Relaxed crystal structures

Na7Lu8AuS16 (C2), relaxed in HSE06:
{"group": "C2", "cell": {"a": 13.535, "b": 7.86, "c": 14.13, "beta": 108.42}, "sites": [["Na", "2a", 0, 0, 0], ["Na", "2a", 0, 0.4949, 0], ["Na", "2b", 0, 0.0693, 0.5], ["Na", "4c", 0.2482, 0.2542, 0.5023], ["Na", "4c", 0.2499, 0.7478, 0.9992], ["Lu", "4c", 0.0004, 0.7466, 0.7503], ["Lu", "4c", 0.0015, 0.25, 0.7517], ["Lu", "4c", 0.2452, 0.992, 0.2448], ["Lu", "4c", 0.2459, 0.5034, 0.2447], ["Au", "2b", 0, 0.7055, 0.5], ["S", "4c", 0.1177, 0.0002, 0.3585], ["S", "4c", 0.1198, 0.4977, 0.3566], ["S", "4c", 0.1204, 0.9966, 0.8623], ["S", "4c", 0.1216, 0.4988, 0.8628], ["S", "4c", 0.1256, 0.7475, 0.1345], ["S", "4c", 0.1296, 0.2472, 0.1372], ["S", "4c", 0.1361, 0.2488, 0.6465], ["S", "4c", 0.1378, 0.7439, 0.645]]}

Na7Lu8AuS16 (C2/m), no spin, relaxed in HSE06:
{"group": "C2/m", "cell": {"a": 13.494, "b": 7.822, "c": 13.845, "beta": 106.17}, "sites": [["Na", "2a", 0, 0, 0], ["Na", "2b", 0, 0.5, 0], ["Na", "2c", 0, 0, 0.5], ["Au", "2d", 0, 0.5, 0.5], ["Na", "4e", 0.25, 0.25, 0], ["Na", "4f", 0.25, 0.25, 0.5], ["Lu", "8j", 0.0117, 0.2488, 0.7486], ["Lu", "4i", 0.24, 0, 0.2491], ["Lu", "4i", 0.7377, 0, 0.2468], ["S", "4i", 0.1076, 0, 0.3608], ["S", "4i", 0.5986, 0, 0.3713], ["S", "4i", 0.1273, 0, 0.8626], ["S", "4i", 0.625, 0, 0.8616], ["S", "8j", 0.1214, 0.2504, 0.1381], ["S", "8j", 0.1486, 0.2436, 0.6435]]}

Na7Lu8PtS16 (P1), relaxed in HSE06:
{"group": "P1", "cell": {"a": 7.862, "b": 7.769, "c": 13.972, "alpha": 105, "beta": 73.62, "gamma": 119.79}, "sites": [["Pt", "1a", 0.7994, 0.8555, -0.0284], ["Na", "1a", 0.0011, 0.0019, 0.4992], ["Na", "1a", -0.0005, 0.5029, 0.0044], ["Na", "1a", 0, 0.5003, 0.4993], ["Na", "1a", 0.4784, -0.0044, 0], ["Na", "1a", 0.4995, -0.0001, 0.4982], ["Na", "1a", 0.4573, 0.4555, -0.0027], ["Na", "1a", 0.4993, 0.5, 0.4989], ["Lu", "1a", 0.2522, 0.2592, 0.2499], ["Lu", "1a", 0.2452, 0.2382, 0.7502], ["Lu", "1a", 0.25, 0.7603, 0.2518], ["Lu", "1a", 0.2498, 0.7437, 0.7473], ["Lu", "1a", 0.7573, 0.2668, 0.2514], ["Lu", "1a", 0.7401, 0.2366, 0.7486], ["Lu", "1a", 0.7581, 0.761, 0.2475], ["Lu", "1a", 0.7411, 0.7388, 0.7513], ["S", "1a", 0.3836, 0.1282, 0.3625], ["S", "1a", 0.1249, 0.3989, 0.1435], ["S", "1a", 0.3771, 0.1066, 0.8576], ["S", "1a", 0.1137, 0.3721, 0.6402], ["S", "1a", 0.3854, 0.6293, 0.3609], ["S", "1a", 0.1264, 0.8927, 0.141], ["S", "1a", 0.3647, 0.6025, 0.8588], ["S", "1a", 0.1142, 0.8734, 0.6382], ["S", "1a", 0.8797, 0.1255, 0.362], ["S", "1a", 0.6239, 0.3921, 0.1382], ["S", "1a", 0.8705, 0.1021, 0.8675], ["S", "1a", 0.6175, 0.374, 0.6383], ["S", "1a", 0.8801, 0.6294, 0.3635], ["S", "1a", 0.6312, 0.9031, 0.1364], ["S", "1a", 0.8797, 0.6104, 0.8603], ["S", "1a", 0.621, 0.8753, 0.6372]]}

Na7Lu8MgS16 (R-3m), relaxed in HSE06:
{"group": "R-3m", "cell": {"a": 7.754, "c": 39.142}, "sites": [["Na", "3a", 0, 0, 0], ["Na", "9d", 0.5, 0, 0.5], ["Na", "9e", 0.5, 0, 0], ["Lu", "6c", 0, 0, 0.2473], ["Lu", "18h", 0.1663, 0.8337, 0.084], ["Mg", "3b", 0, 0, 0.5], ["S", "6c", 0, 0, 0.1219], ["S", "6c", 0, 0, 0.3795], ["S", "18h", 0.1602, 0.8398, 0.4577], ["S", "18h", 0.164, 0.836, 0.7137]]}

Na7Lu8AuS16 (Cm), no spin, relaxed in HSE06:
{"group": "Cm", "cell": {"a": 13.577, "b": 7.805, "c": 14.071, "beta": 108.56}, "sites": [["Na", "2a", 0, 0, 0], ["Na", "2a", 0.4993, 0, 0.0008], ["Na", "2a", -0.0029, 0, 0.4955], ["Au", "2a", 0.6068, 0, 0.5228], ["Na", "4b", 0.2478, 0.2489, -0.0004], ["Na", "4b", 0.2623, 0.2341, 0.498], ["Lu", "4b", -0.0018, 0.2508, 0.7502], ["Lu", "4b", -0.0038, 0.2477, 0.248], ["Lu", "2a", 0.249, 0, 0.2487], ["Lu", "2a", 0.7494, 0, 0.2458], ["Lu", "2a", 0.2526, 0, 0.7522], ["Lu", "2a", 0.7499, 0, 0.7511], ["S", "2a", 0.1187, 0, 0.3596], ["S", "2a", 0.617, 0, 0.357], ["S", "2a", 0.1196, 0, 0.86], ["S", "2a", 0.6197, 0, 0.861], ["S", "2a", 0.88, 0, 0.6394], ["S", "2a", 0.3794, 0, 0.6422], ["S", "2a", 0.8774, 0, 0.1345], ["S", "2a", 0.3779, 0, 0.1366], ["S", "4b", 0.1264, 0.25, 0.1368], ["S", "4b", 0.1284, 0.2473, 0.639], ["S", "4b", 0.8696, 0.249, 0.8623], ["S", "4b", 0.8668, 0.2472, 0.3561]]}

Na7Lu8AgS16 (R-3m), relaxed in HSE06:
{"group": "R-3m", "cell": {"a": 7.8, "c": 39.614}, "sites": [["Na", "3a", 0, 0, 0], ["Na", "9d", 0.5, 0, 0.5], ["Na", "9e", 0.5, 0, 0], ["Ag", "3b", 0, 0, 0.5], ["Lu", "6c", 0, 0, 0.2497], ["Lu", "18h", 0.1664, 0.8336, 0.5828], ["S", "6c", 0, 0, 0.121], ["S", "6c", 0, 0, 0.3796], ["S", "18h", 0.1663, 0.8337, 0.4546], ["S", "18h", 0.1666, 0.8334, 0.713]]}

Na7Lu8AgS16 (R-3m), no spin, relaxed in HSE06:
{"group": "R-3m", "cell": {"a": 7.8, "c": 39.615}, "sites": [["Na", "3a", 0, 0, 0], ["Na", "9d", 0.5, 0, 0.5], ["Na", "9e", 0.5, 0, 0], ["Ag", "3b", 0, 0, 0.5], ["Lu", "6c", 0, 0, 0.2497], ["Lu", "18h", 0.1664, 0.8336, 0.5828], ["S", "6c", 0, 0, 0.121], ["S", "6c", 0, 0, 0.3796], ["S", "18h", 0.1663, 0.8337, 0.4546], ["S", "18h", 0.1666, 0.8334, 0.713]]}

Na7Lu8PdS16 (C2/m), relaxed in HSE06:
{"group": "C2/m", "cell": {"a": 13.556, "b": 7.771, "c": 13.997, "beta": 110.43}, "sites": [["Na", "2a", 0, 0, 0], ["Na", "2b", 0, 0.5, 0], ["Na", "2c", 0, 0, 0.5], ["Na", "4e", 0.25, 0.25, 0], ["Na", "4f", 0.25, 0.25, 0.5], ["Lu", "4i", 0.2412, 0, 0.747], ["Lu", "4i", 0.2573, 0, 0.2534], ["Lu", "8j", 0.0076, 0.2524, 0.2528], ["Pd", "2d", 0, 0.5, 0.5], ["S", "4i", 0.1162, 0, 0.8597], ["S", "4i", 0.1285, 0, 0.3638], ["S", "4i", 0.3667, 0, 0.6382], ["S", "4i", 0.3823, 0, 0.1391], ["S", "8j", 0.1158, 0.2582, 0.6306], ["S", "8j", 0.1345, 0.251, 0.1399]]}

Na7LiLu8S16 (R-3m), relaxed in HSE06:
{"group": "R-3m", "cell": {"a": 7.784, "c": 39.496}, "sites": [["Na", "3a", 0, 0, 0], ["Na", "9d", 0.5, 0, 0.5], ["Na", "9e", 0.5, 0, 0], ["Li", "3b", 0, 0, 0.5], ["Lu", "6c", 0, 0, 0.2487], ["Lu", "18h", 0.1664, 0.8336, 0.5827], ["S", "6c", 0, 0, 0.1212], ["S", "6c", 0, 0, 0.3795], ["S", "18h", 0.1645, 0.8355, 0.4554], ["S", "18h", 0.1659, 0.8341, 0.7133]]}

Na7Lu8CuS16 (Cm), relaxed in HSE06:
{"group": "Cm", "cell": {"a": 13.553, "b": 7.784, "c": 13.908, "beta": 108.46}, "sites": [["Na", "2a", 0, 0, 0.0003], ["Na", "2a", 0.003, 0, 0.5053], ["Na", "2a", 0.5, 0, 0], ["Na", "4b", 0.2414, 0.2616, 0.503], ["Na", "4b", 0.2509, 0.2507, 0.0005], ["Lu", "2a", 0.2478, 0, 0.2499], ["Lu", "2a", 0.2512, 0, 0.7507], ["Lu", "2a", 0.7483, 0, 0.2537], ["Lu", "2a", 0.7507, 0, 0.7503], ["Lu", "4b", 0.0006, 0.2518, 0.254], ["Lu", "4b", 0.0028, 0.2491, 0.7494], ["Cu", "2a", 0.3975, 0, 0.4719], ["S", "2a", 0.1196, 0, 0.3644], ["S", "2a", 0.1222, 0, 0.8636], ["S", "2a", 0.3794, 0, 0.1405], ["S", "2a", 0.3823, 0, 0.6326], ["S", "2a", 0.6198, 0, 0.3631], ["S", "2a", 0.6212, 0, 0.8631], ["S", "2a", 0.8797, 0, 0.1435], ["S", "2a", 0.8811, 0, 0.6386], ["S", "4b", 0.1296, 0.2512, 0.1403], ["S", "4b", 0.1329, 0.2481, 0.6411], ["S", "4b", 0.3705, 0.2452, 0.3685], ["S", "4b", 0.3732, 0.2494, 0.8627]]}

Na7Lu8PdS16 (R3m), relaxed in PBEsol:
{"group": "R3m", "cell": {"a": 7.674, "c": 39.624}, "sites": [["Na", "3a", 0, 0, 0], ["Na", "9b", 0.1649, 0.8351, 0.8297], ["Na", "9b", 0.1677, 0.8323, 0.3332], ["Lu", "3a", 0, 0, 0.2507], ["Lu", "3a", 0, 0, 0.7489], ["Lu", "9b", 0.1662, 0.8338, 0.5813], ["Lu", "9b", 0.1676, 0.8324, 0.0824], ["Pd", "3a", 0, 0, 0.5278], ["S", "3a", 0, 0, 0.1192], ["S", "3a", 0, 0, 0.3777], ["S", "3a", 0, 0, 0.6192], ["S", "3a", 0, 0, 0.8776], ["S", "9b", 0.1614, 0.8386, 0.2104], ["S", "9b", 0.1663, 0.8337, 0.4525], ["S", "9b", 0.1656, 0.8344, 0.9524], ["S", "9b", 0.1671, 0.8329, 0.7112]]}
